Relaxed point defects in Mg7Al22O40 (Cm)

Each is one defect in a periodic cell, named by the atoms that it adds and removes. Nearby atoms may have rearranged, and its site needn't be the most stable one. Unless it was free, the lattice is the bulk crystal's, which may come from another functional.

One interstitial Cu atom (Al66CuMg21O120, charge +3, atomic moments summing to 1.9 μB), loosely relaxed in r2SCAN:
208
Lattice="9.8203 0 0.0034 4.9101 8.517 0.0017 -3.3578 0 23.1524" pbc="T T T"
O 4.066 1.271 0.77
O 8.977 1.556 0.773
O 6.749 2.833 0.754
O 8.977 4.109 0.772
O 4.067 4.395 0.771
O 11.658 5.673 0.757
O 4.066 6.95 0.77
O 8.977 7.235 0.773
O 6.748 8.512 0.755
O 1.685 2.833 0.907
O 6.596 5.673 0.907
O 11.505 8.511 0.911
Al 2.503 1.408 1.819
Al 7.413 1.42 1.821
Al 9.862 2.833 1.829
Al 7.413 4.247 1.82
Al 2.503 4.259 1.819
Al 4.952 5.672 1.825
Al 7.413 7.098 1.82
Al 12.323 7.086 1.823
Al 9.862 8.512 1.829
O 8.222 2.833 2.828
O 3.312 5.672 2.826
O 8.222 8.512 2.828
O 5.862 1.259 2.999
O 0.952 1.569 2.997
O 3.14 2.834 2.997
O 10.773 4.097 3.001
O 5.863 4.409 2.994
O 8.05 5.672 2.998
O 5.862 6.936 2.995
O 10.772 7.247 3.001
O 12.959 8.511 3
Mg 4.956 2.835 3.551
Mg 9.866 5.672 3.553
Mg 4.955 8.51 3.551
Al 1.68 2.832 4.13
Al 6.588 5.672 4.127
Al 11.501 8.512 4.133
Mg 3.306 0.001 4.709
Mg 8.217 2.826 4.711
Mg 3.311 5.672 4.71
O 7.312 1.258 5.47
O 2.401 1.569 5.469
O 10.026 2.834 5.468
O 2.406 4.103 5.468
O 7.318 4.399 5.463
O 5.123 5.672 5.458
O 7.318 6.944 5.463
O 12.226 7.241 5.47
O 10.026 8.51 5.466
O 4.956 2.836 5.588
O 9.867 5.671 5.598
O 4.956 8.508 5.588
Al 0.852 1.423 6.479
Al 5.763 1.404 6.48
Al 3.304 2.836 6.489
Al 10.684 4.238 6.477
Al 5.767 4.263 6.478
Al 8.204 5.672 6.468
Al 5.767 7.081 6.477
Al 10.683 7.106 6.476
Al 13.125 8.508 6.492
O 9.073 1.316 7.616
O 4.163 1.512 7.614
O 1.663 2.84 7.612
O 4.167 4.167 7.618
O 9.084 4.346 7.634
O 6.59 5.672 7.595
O 9.081 7 7.628
O 4.168 7.177 7.619
O 11.484 8.504 7.612
O 6.5 2.832 7.651
O 11.403 5.673 7.669
O 6.499 8.512 7.652
Al 3.329 0.009 8.248
Al 3.342 5.672 8.24
Al 8.24 2.82 8.251
Al 9.838 5.676 8.816
Al 0.114 0.003 8.896
Al 5.024 2.824 8.896
Al 6.523 0.031 9.423
Al 1.613 2.799 9.425
Al 6.503 5.67 9.407
O 0.664 1.409 9.895
O 5.573 1.419 9.897
O 3.363 2.847 9.948
O 5.567 4.26 9.881
O 10.545 4.33 9.939
O 8.268 5.671 9.935
O 10.529 7.033 9.923
O 5.568 7.081 9.879
O 8.327 2.849 9.98
O 3.333 5.67 10.029
O 8.322 8.498 9.98
O 13.183 8.495 9.952
Al 4.067 1.406 11.103
Al 8.977 1.418 11.105
Al 4.181 4.215 11.117
Al 8.867 4.209 11.093
Cu 11.428 5.673 11.084
Al 4.18 7.121 11.112
Al 8.868 7.135 11.087
O 9.702 5.672 12.108
O 2.539 1.388 12.193
O 7.449 1.433 12.194
O 4.723 2.831 12.164
O -0.116 2.851 12.166
O 7.443 4.245 12.218
O 2.515 4.312 12.177
O 4.791 5.669 12.194
O 2.502 7.01 12.166
O 7.444 7.095 12.217
O 4.717 8.504 12.162
O 9.703 8.49 12.169
Al 6.541 0.037 12.765
Al 1.633 2.784 12.766
Al 6.567 5.671 12.79
Al 7.98 2.824 13.306
Al 7.98 8.515 13.306
Al 3.183 5.665 13.385
Al -0.16 0.008 13.932
Al 4.752 2.812 13.936
Al 9.656 5.67 13.957
O 3.871 1.337 14.476
O -1.039 1.485 14.474
O 1.628 2.838 14.517
O 6.505 2.827 14.501
O 8.782 4.189 14.471
O 3.879 4.312 14.473
O 1.612 5.668 14.473
O 6.522 5.67 14.541
O 3.876 7.024 14.467
O 8.782 7.151 14.471
O 6.503 8.511 14.5
O 11.448 8.499 14.518
Mg -0.086 2.833 15.64
Mg 9.735 8.505 15.643
Al 2.362 1.429 15.684
Al 7.273 1.393 15.686
Al 2.355 4.222 15.689
Al 7.267 4.273 15.689
Mg 4.833 5.67 15.674
Al 2.355 7.116 15.688
Al 7.267 7.067 15.689
O 5.795 1.291 16.733
O 0.885 1.531 16.732
O 3.059 2.831 16.69
O 8.015 2.834 16.687
O 0.882 4.136 16.732
O 5.794 4.363 16.748
O 3.101 5.669 16.678
O 7.968 5.67 16.697
O 5.794 6.977 16.748
O 10.702 7.203 16.735
O 3.059 8.508 16.688
O 8.015 8.506 16.687
Mg 4.874 2.825 17.437
Mg 9.781 5.67 17.44
Mg 4.873 8.515 17.437
Al 1.536 2.83 17.934
Al 6.452 5.67 17.942
Al 11.357 8.509 17.937
Al 8.046 2.832 18.521
Al 3.137 5.669 18.519
Al 8.045 8.507 18.521
O 7.191 1.355 19.063
O 2.281 1.468 19.059
O -0.035 2.831 19.086
O 2.281 4.194 19.06
O 7.193 4.307 19.068
O 4.875 5.669 19.09
O 7.192 7.032 19.07
O 2.282 7.146 19.058
O 9.785 8.508 19.087
O 4.94 2.83 19.325
O 9.85 5.67 19.328
O 4.94 8.51 19.325
Al 0.746 1.38 20.321
Al 5.653 1.443 20.325
Mg 3.227 2.829 20.303
Al 5.656 4.217 20.324
Al 0.743 4.282 20.323
Mg 8.138 5.669 20.31
Al 5.653 7.122 20.326
Al 10.566 7.057 20.324
Mg 3.228 8.509 20.303
O 1.477 2.832 21.2
O 6.385 5.67 21.204
O 11.297 8.509 21.203
O 6.37 2.83 21.431
O 1.46 5.67 21.428
O 6.369 8.511 21.431
O -0.707 1.299 21.501
O 4.202 1.532 21.5
O 4.203 4.135 21.503
O 9.113 4.372 21.503
O 9.115 6.976 21.506
O 4.201 7.212 21.5
Mg 8.169 2.837 22.11
Mg 3.26 5.675 22.107
Mg 8.169 8.514 22.11
Al 4.879 2.83 22.648
Al 4.879 8.51 22.648
Al 9.79 5.671 22.65
Mg 1.581 2.833 23.142
Mg 6.491 5.672 23.146
Mg 1.581 8.511 23.142

One interstitial Cu atom (Al66CuMg21O120, charge -1), loosely relaxed in r2SCAN:
208
Lattice="9.8203 0 0.0034 4.9101 8.517 0.0017 -3.3578 0 23.1524" pbc="T T T"
Mg 9.792 5.692 0.003
O 1.791 0.024 0.728
O 4.014 1.294 0.75
O 4.015 4.416 0.745
O 11.614 5.683 0.733
O 4.017 6.955 0.737
O 8.923 7.275 0.729
O 8.924 1.588 0.769
O 6.707 2.854 0.758
O 8.928 4.122 0.776
O 6.547 0.011 0.874
O 1.629 2.854 0.894
O 6.544 5.697 0.877
Al 4.911 0.01 1.822
Al 2.451 1.432 1.83
Al 7.369 1.431 1.846
Al 2.453 4.271 1.828
Al 7.369 4.273 1.846
Al 4.909 5.692 1.823
Al 7.367 7.127 1.805
Al 12.275 7.097 1.813
Al 9.808 2.851 1.867
O 3.27 0.019 2.814
O 3.272 5.678 2.813
O 8.169 2.851 2.874
O 8.02 5.735 2.92
O 10.723 7.235 2.941
O 12.926 8.493 2.929
O 5.821 1.253 2.956
O 0.901 1.581 2.971
O 3.094 2.85 2.97
O 10.732 4.113 2.991
O 5.816 4.446 2.96
O 5.813 6.978 2.954
Mg 4.925 2.842 3.536
Mg -0.015 0.019 3.604
Mg 9.811 5.676 3.605
Al 6.577 5.749 4.122
Al 11.476 8.467 4.134
Al 1.627 2.835 4.17
Mg 3.31 0.028 4.742
Mg 3.298 5.608 4.735
Mg 8.106 2.834 4.878
O 7.34 1.116 5.326
O 7.352 4.571 5.277
O 2.327 1.557 5.411
O 5.114 5.678 5.432
O 7.29 7 5.443
O 12.213 7.166 5.407
O 10.042 8.476 5.386
O 4.883 2.835 5.504
O 9.987 2.827 5.454
O 2.372 4.067 5.469
O 9.864 5.66 5.582
O 4.943 8.489 5.583
Al 5.831 4.233 6.382
Al 0.808 1.412 6.504
Al 5.801 1.413 6.502
Al 3.292 2.751 6.493
Al 10.638 4.22 6.535
Al 8.215 5.676 6.495
Al 5.76 7.075 6.509
Al 10.675 7.093 6.477
Al 13.1 8.454 6.483
O 6.88 2.892 6.935
O 4.137 1.358 7.447
O 11.491 8.434 7.525
O 9.077 1.275 7.621
O 1.643 2.796 7.591
O 9.065 4.338 7.635
O 6.607 5.684 7.58
O 11.398 5.658 7.631
O 9.058 6.991 7.581
O 4.159 7.163 7.59
O 6.485 8.498 7.65
Al 8.247 8.499 8.247
Al 8.038 2.704 8.29
Al 3.318 5.675 8.28
Cu 4.53 3.609 8.425
Al 0.098 0.012 8.903
Al 9.936 5.704 8.887
O 6.562 1.945 9.029
Al 6.494 0.17 9.423
Al 1.597 2.86 9.421
Al 6.52 5.706 9.424
O 10.463 7.152 9.824
O 0.679 1.438 9.893
O 10.528 4.305 9.895
O 8.279 5.701 9.943
O 5.571 7.105 9.877
O 3.388 0.037 9.987
O 8.32 0.03 9.963
O 3.393 5.69 10.027
O 3.287 2.833 10.06
O 8.343 2.942 10.134
O 5.716 4.247 10.094
Al 6.541 2.689 10.804
O 5.74 0.98 10.883
Al -0.69 1.433 11.13
Al 3.933 1.377 11.132
Al 3.982 4.288 11.085
Al 9.101 4.317 11.1
Al 4.035 7.133 11.079
Al 8.939 7.118 11.089
O 4.84 2.891 12.135
O -0.161 0.026 12.165
O 7.522 1.624 12.191
O -0.07 2.901 12.244
O 7.366 4.172 12.165
O 4.717 5.707 12.221
O 9.609 5.688 12.159
O 7.339 7.067 12.195
O 2.495 7.17 12.188
O 2.495 1.427 12.275
O 2.532 4.302 12.254
O 9.455 8.36 12.409
Al 6.398 0.11 12.527
Al 6.476 5.659 12.739
Al 1.659 2.883 12.797
Al 3.027 5.762 13.245
Al 8.083 2.908 13.342
Al 7.869 8.456 13.277
Al -0.223 0.025 13.906
Al 4.713 2.88 13.929
Al 9.611 5.749 13.906
O 6.485 0.086 14.43
O 1.536 0.018 14.531
O 3.821 1.432 14.528
O -1.051 1.531 14.499
O 6.491 2.886 14.512
O 8.753 4.247 14.497
O 3.832 4.347 14.509
O 1.551 5.729 14.499
O 6.474 5.676 14.53
O 3.825 7.07 14.491
O 1.578 2.885 14.567
O 8.689 7.153 14.556
Mg 4.78 0.044 15.573
Al 7.206 1.428 15.615
Mg 4.77 5.708 15.626
Al 2.298 7.177 15.604
Al 2.322 1.484 15.672
Mg -0.12 2.88 15.662
Al 2.317 4.279 15.665
Al 7.207 4.312 15.67
Al 7.212 7.098 15.685
O -1.915 0.041 16.669
O 3.055 0.034 16.702
O 5.748 1.334 16.724
O 3 2.884 16.736
O 7.966 2.874 16.692
O 3.049 5.724 16.687
O 7.897 5.697 16.731
O 10.656 7.265 16.709
O 0.845 1.573 16.761
O 0.842 4.187 16.759
O 5.737 4.405 16.756
O 5.739 7.003 16.754
Mg -0.1 0.034 17.4
Mg 4.822 2.86 17.419
Mg 9.732 5.733 17.404
Al 6.402 0.037 17.895
Al 1.503 2.878 17.928
Al 6.394 5.701 17.93
Al 3.081 0.032 18.508
Al 7.995 2.872 18.504
Al 3.082 5.711 18.497
O 4.825 0.03 19.086
O 7.141 1.395 19.063
O 2.234 1.507 19.083
O -0.084 2.872 19.092
O 2.236 4.238 19.082
O 7.136 4.339 19.083
O 4.82 5.706 19.098
O 7.139 7.072 19.078
O 2.227 7.187 19.053
O -0.022 0.03 19.306
O 4.891 2.866 19.325
O 9.799 5.71 19.31
Mg -1.733 0.03 20.293
Al 0.692 1.421 20.316
Al 5.604 1.475 20.325
Mg 3.182 2.868 20.315
Al 0.693 4.317 20.316
Al 5.604 4.254 20.334
Mg 8.088 5.706 20.305
Al 10.512 7.098 20.316
Al 5.6 7.155 20.319
O 6.344 0.026 21.198
O 1.433 2.868 21.201
O 6.341 5.707 21.207
O 1.409 0.03 21.412
O 6.325 2.862 21.43
O 1.413 5.705 21.41
O -0.761 1.332 21.482
O 4.153 1.56 21.498
O 4.156 4.164 21.506
O 9.06 4.399 21.484
O 9.062 7.005 21.487
O 4.145 7.243 21.48
Mg 3.211 0.021 22.091
Mg 8.128 2.865 22.107
Mg 3.213 5.705 22.091
Al -0.087 0.029 22.629
Al 9.736 5.694 22.635
Al 4.827 2.857 22.656
Mg 6.433 0.021 23.149
Mg 1.541 2.855 23.145

One interstitial Cu atom (Al66CuMg21O120, atomic moments summing to 0.7 μB), loosely relaxed in r2SCAN:
208
Lattice="9.8203 0 0.0034 4.9101 8.517 0.0017 -3.3578 0 23.1524" pbc="T T T"
O 1.79 0.027 0.723
O 4.016 1.302 0.747
O 4.017 4.418 0.748
O 11.613 5.688 0.735
O 4.018 6.96 0.737
O 8.927 7.278 0.724
O 8.926 1.588 0.764
O 6.706 2.858 0.755
O 8.932 4.128 0.769
O 6.547 0.017 0.874
O 1.632 2.858 0.893
O 6.545 5.699 0.872
Al 4.91 0.016 1.808
Al 2.453 1.433 1.813
Al 7.37 1.437 1.83
Al 9.809 2.854 1.847
Al 2.455 4.277 1.816
Al 7.373 4.276 1.826
Al 4.909 5.696 1.811
Al 7.37 7.131 1.786
Al 12.277 7.102 1.802
O 3.269 0.022 2.8
O 3.273 5.683 2.81
O 8.175 2.856 2.861
O 8.025 5.741 2.913
O 10.722 7.248 2.947
O 12.924 8.5 2.93
O 5.821 1.263 2.961
O 0.901 1.585 2.969
O 3.092 2.852 2.976
O 10.734 4.116 2.992
O 5.823 4.451 2.963
O 5.817 6.979 2.954
Mg 4.923 2.853 3.52
Mg -0.013 0.02 3.581
Mg 9.816 5.683 3.584
Al 1.622 2.837 4.146
Al 6.589 5.752 4.096
Al 11.477 8.482 4.118
Mg 3.303 0.011 4.709
Mg 3.294 5.627 4.72
Mg 8.142 2.835 4.832
O 7.337 1.138 5.326
O 7.374 4.569 5.264
O 2.327 1.543 5.405
O 5.111 5.669 5.44
O 7.286 6.994 5.445
O 12.206 7.184 5.411
O 10.028 8.51 5.4
O 10.001 2.832 5.461
O 4.873 2.873 5.532
O 2.382 4.078 5.48
O 9.87 5.675 5.58
O 4.938 8.492 5.579
Al 5.891 4.248 6.327
Al 3.255 2.737 6.44
Al 0.803 1.412 6.503
Al 5.821 1.418 6.469
Al 10.637 4.231 6.533
Al 8.224 5.689 6.488
Al 5.756 7.078 6.499
Al 10.671 7.11 6.475
Al 13.097 8.464 6.478
O 6.864 2.903 6.961
O 4.144 1.451 7.487
O 11.484 8.456 7.531
O 9.072 1.282 7.624
O 1.68 2.813 7.599
O 9.065 4.35 7.634
O 6.578 5.659 7.575
O 11.4 5.661 7.633
O 9.051 7.017 7.573
O 4.154 7.154 7.584
O 6.487 8.506 7.647
Al 3.334 0.001 8.256
Al 8.039 2.71 8.311
Al 3.293 5.707 8.292
Cu 4.8 3.206 8.547
Al 0.094 0.019 8.912
Al 9.929 5.703 8.899
O 6.512 1.973 9.046
Al 6.49 0.167 9.445
Al 1.598 2.855 9.443
Al 6.526 5.717 9.428
O 10.462 7.149 9.822
O 0.673 1.438 9.895
O 10.522 4.301 9.894
O 8.277 5.7 9.938
O 5.563 7.106 9.868
O 3.397 0.041 9.988
O 8.313 0.028 9.957
O 3.403 5.661 10.008
O 3.281 2.812 10.087
O 8.333 2.935 10.138
O 5.701 4.246 10.058
O 5.752 0.976 10.901
Al 6.547 2.701 10.893
Al -0.689 1.428 11.149
Al 3.965 4.276 11.096
Al 9.104 4.309 11.111
Al 4.036 7.129 11.093
Al 8.931 7.113 11.105
Al 3.933 1.359 11.169
O 4.856 2.892 12.135
O -0.165 0.017 12.169
O 7.529 1.622 12.206
O -0.072 2.898 12.244
O 7.346 4.158 12.151
O 4.717 5.696 12.205
O 9.597 5.684 12.164
O 7.332 7.063 12.189
O 2.492 7.156 12.177
O 2.487 1.422 12.286
O 2.525 4.297 12.253
O 9.447 8.362 12.408
Al 6.401 0.096 12.546
Al 1.656 2.879 12.814
Al 6.471 5.66 12.752
Al 3.021 5.754 13.258
Al 7.863 8.45 13.294
Al 8.085 2.903 13.366
Al -0.224 0.02 13.918
Al 4.714 2.878 13.944
Al 9.609 5.747 13.918
O 6.483 0.082 14.427
O 1.531 0.014 14.534
O 3.819 1.429 14.527
O -1.05 1.528 14.503
O 6.491 2.884 14.512
O 8.748 4.244 14.495
O 3.828 4.347 14.503
O 1.546 5.726 14.498
O 6.47 5.672 14.532
O 3.819 7.063 14.486
O 1.574 2.884 14.575
O 8.684 7.153 14.554
Mg 4.777 0.042 15.58
Al 7.206 1.425 15.625
Mg 4.766 5.706 15.632
Al 2.296 7.172 15.613
Al 2.321 1.483 15.683
Mg -0.123 2.878 15.673
Al 2.314 4.277 15.675
Al 7.204 4.311 15.68
Al 7.21 7.098 15.695
O -1.916 0.038 16.667
O 3.053 0.033 16.702
O 5.745 1.333 16.723
O 3 2.884 16.735
O 7.962 2.873 16.692
O 3.046 5.722 16.685
O 7.895 5.696 16.73
O 10.652 7.262 16.708
O 0.843 1.572 16.765
O 0.838 4.188 16.761
O 5.732 4.403 16.756
O 5.734 7.002 16.754
Mg -0.102 0.033 17.404
Mg 4.821 2.858 17.423
Mg 9.729 5.732 17.41
Al 6.398 0.035 17.898
Al 1.5 2.878 17.933
Al 6.39 5.7 17.933
Al 3.079 0.032 18.51
Al 7.993 2.872 18.507
Al 3.08 5.711 18.497
O 4.822 0.03 19.083
O 7.138 1.395 19.058
O 2.233 1.507 19.081
O -0.087 2.873 19.092
O 2.234 4.24 19.08
O 7.134 4.339 19.08
O 4.817 5.706 19.096
O 7.136 7.072 19.075
O 2.224 7.187 19.051
O -0.024 0.032 19.307
O 4.89 2.867 19.325
O 9.797 5.71 19.313
Mg -1.735 0.032 20.288
Al 0.69 1.423 20.312
Al 5.602 1.476 20.319
Mg 3.181 2.869 20.311
Al 0.691 4.318 20.314
Al 5.602 4.255 20.329
Mg 8.087 5.707 20.302
Al 10.51 7.1 20.313
Al 5.598 7.157 20.315
O 6.342 0.027 21.19
O 1.431 2.87 21.195
O 6.339 5.708 21.199
O 1.409 0.032 21.41
O 6.324 2.863 21.428
O 1.411 5.707 21.411
O -0.762 1.334 21.48
O 4.152 1.561 21.497
O 4.154 4.166 21.504
O 9.058 4.401 21.486
O 9.06 7.008 21.488
O 4.144 7.245 21.478
Mg 3.209 0.023 22.083
Mg 8.126 2.867 22.098
Mg 3.213 5.707 22.08
Al -0.086 0.032 22.616
Al 4.829 2.859 22.642
Al 9.736 5.698 22.625
Mg 6.433 0.023 23.132
Mg 1.542 2.86 23.13
Mg 6.437 5.696 23.139

One interstitial Cu atom (Al66CuMg21O120, charge +2, atomic moments summing to 1 μB), loosely relaxed in r2SCAN:
208
Lattice="9.8203 0 0.0034 4.9101 8.517 0.0017 -3.3578 0 23.1524" pbc="T T T"
O 4.066 1.27 0.772
O 8.977 1.556 0.773
O 6.746 2.832 0.757
O 8.977 4.108 0.774
O 4.066 4.396 0.771
O 11.657 5.671 0.76
O 4.066 6.947 0.771
O 8.976 7.235 0.774
O 6.746 8.511 0.757
O 1.685 2.833 0.904
O 6.595 5.672 0.904
O 11.505 8.511 0.908
Al 2.503 1.407 1.819
Al 7.413 1.42 1.82
Al 9.862 2.832 1.829
Al 7.413 4.246 1.819
Al 2.503 4.258 1.82
Al 4.952 5.672 1.825
Al 7.412 7.098 1.82
Al 12.323 7.085 1.822
Al 9.861 8.512 1.829
O 8.222 2.833 2.829
O 3.312 5.672 2.828
O 8.221 8.511 2.83
O 5.863 1.259 2.995
O 0.952 1.568 2.996
O 3.139 2.832 2.995
O 10.773 4.095 2.998
O 5.861 4.407 2.992
O 8.048 5.672 2.995
O 5.86 6.937 2.992
O 10.773 7.249 2.997
O 12.958 8.512 2.997
Mg 4.955 2.834 3.557
Mg 9.866 5.673 3.552
Mg 4.953 8.51 3.557
Al 1.68 2.832 4.135
Al 6.583 5.672 4.129
Al 11.5 8.513 4.136
Mg 8.216 2.832 4.718
Mg 3.304 5.672 4.718
Mg 8.213 8.514 4.719
O 7.31 1.264 5.458
O 2.398 1.566 5.46
O 10.027 2.835 5.46
O 2.401 4.101 5.46
O 7.309 4.405 5.455
O 5.117 5.672 5.45
O 7.308 6.94 5.453
O 12.222 7.244 5.46
O 10.026 8.512 5.455
O 4.951 2.839 5.59
O 9.863 5.672 5.583
O 4.95 8.506 5.59
Al 0.85 1.423 6.483
Al 5.763 1.405 6.481
Al 3.295 2.834 6.494
Al 10.678 4.242 6.481
Al 5.761 4.269 6.483
Al 8.201 5.674 6.47
Al 5.761 7.076 6.483
Al 10.677 7.106 6.477
Al 13.114 8.511 6.495
O 9.069 1.318 7.605
O 4.161 1.511 7.603
O 1.659 2.835 7.597
O 6.486 2.839 7.647
O 4.159 4.172 7.614
O 9.066 4.344 7.608
O 6.58 5.672 7.593
O 9.061 7.004 7.6
O 4.157 7.173 7.613
O 6.487 8.508 7.646
O 11.481 8.513 7.595
O 11.401 5.675 7.65
Al 3.323 0.01 8.255
Al 8.233 2.821 8.256
Al 3.325 5.672 8.265
Al 9.839 5.68 8.817
Al 5.009 2.832 8.91
Al 5.011 8.515 8.907
Al 6.506 0.027 9.416
Al 1.599 2.805 9.421
Al 6.494 5.672 9.414
O 10.464 7.088 9.843
O 0.653 1.409 9.882
O 5.564 1.423 9.882
O 3.35 2.845 9.944
O 5.544 4.273 9.88
O 10.495 4.289 9.873
O 8.255 5.673 9.924
O 5.542 7.072 9.877
O 13.171 8.497 9.944
O 3.374 0.003 9.98
O 8.3 2.833 9.981
O 3.283 5.669 10.057
Al 4.07 1.405 11.104
Al 8.979 1.42 11.106
Al 4.157 4.202 11.141
Al 8.888 4.203 11.071
Cu 11.423 5.672 11.087
Al 4.154 7.127 11.134
Al 8.887 7.147 11.063
O 9.743 5.674 12.072
O -0.166 0.001 12.156
O 2.551 1.385 12.201
O 7.46 1.433 12.202
O 4.759 2.811 12.16
O -0.101 2.851 12.162
O 2.576 4.255 12.239
O 7.466 4.255 12.213
O 4.8 5.668 12.196
O 2.545 7.052 12.215
O 7.464 7.083 12.21
O 9.718 8.491 12.162
Al 6.559 0.029 12.769
Al 1.655 2.791 12.773
Al 6.572 5.67 12.785
Al 7.992 2.828 13.294
Al 7.993 8.508 13.291
Al 3.178 5.66 13.383
Al -0.15 0.008 13.925
Al 4.761 2.809 13.929
Al 9.669 5.67 13.926
O 3.874 1.335 14.482
O -1.033 1.485 14.479
O 1.634 2.83 14.532
O 6.519 2.832 14.503
O 8.791 4.193 14.469
O 3.897 4.306 14.496
O 1.61 5.665 14.483
O 6.53 5.669 14.542
O 3.892 7.028 14.485
O 8.789 7.147 14.469
O 6.518 8.505 14.501
O 11.455 8.506 14.53
Mg -0.077 2.833 15.638
Mg 9.742 8.505 15.64
Al 2.363 1.429 15.685
Al 7.275 1.393 15.684
Al 2.363 4.223 15.688
Al 7.275 4.277 15.686
Mg 4.836 5.67 15.672
Al 2.361 7.112 15.683
Al 7.273 7.063 15.686
O 5.799 1.293 16.742
O 0.887 1.528 16.743
O 3.06 2.829 16.702
O 8.021 2.835 16.688
O 0.888 4.134 16.741
O 3.106 5.67 16.691
O 7.972 5.67 16.706
O 10.708 7.205 16.742
O 3.06 8.508 16.696
O 8.02 8.504 16.687
O 5.803 4.366 16.755
O 5.802 6.974 16.755
Mg 4.878 2.829 17.438
Mg 9.788 5.67 17.439
Mg 4.875 8.511 17.439
Al 1.54 2.829 17.937
Al 6.457 5.67 17.947
Al 11.36 8.51 17.938
Al 8.047 2.833 18.518
Al 3.135 5.67 18.522
Al 8.047 8.508 18.518
O 7.194 1.357 19.069
O 2.283 1.466 19.07
O -0.035 2.832 19.09
O 2.282 4.194 19.07
O 7.196 4.306 19.077
O 4.874 5.671 19.094
O 7.195 7.035 19.077
O 2.283 7.148 19.069
O 9.785 8.51 19.091
O 4.944 2.832 19.334
O 9.853 5.671 19.335
O 4.944 8.51 19.334
Al 0.743 1.384 20.331
Al 5.654 1.44 20.332
Mg 3.23 2.831 20.312
Al 5.654 4.223 20.333
Al 0.743 4.28 20.33
Mg 8.14 5.671 20.317
Al 5.654 7.118 20.334
Al 10.563 7.062 20.333
Mg 3.23 8.511 20.312
O 1.484 2.832 21.2
O 6.393 5.671 21.206
O 11.304 8.51 21.203
O 6.371 2.832 21.436
O 1.462 5.672 21.433
O 6.371 8.51 21.437
O -0.708 1.296 21.503
O 4.202 1.528 21.504
O 4.202 4.133 21.505
O 9.112 4.368 21.508
O 9.112 6.974 21.507
O 4.201 7.207 21.505
Mg 8.174 2.832 22.101
Mg 3.264 5.671 22.099
Mg 8.174 8.51 22.102
Al 4.875 2.831 22.639
Al 9.785 5.672 22.641
Al 4.874 8.51 22.639
Mg 1.579 2.832 23.135
Mg 6.489 5.671 23.139
Mg 1.579 8.51 23.134
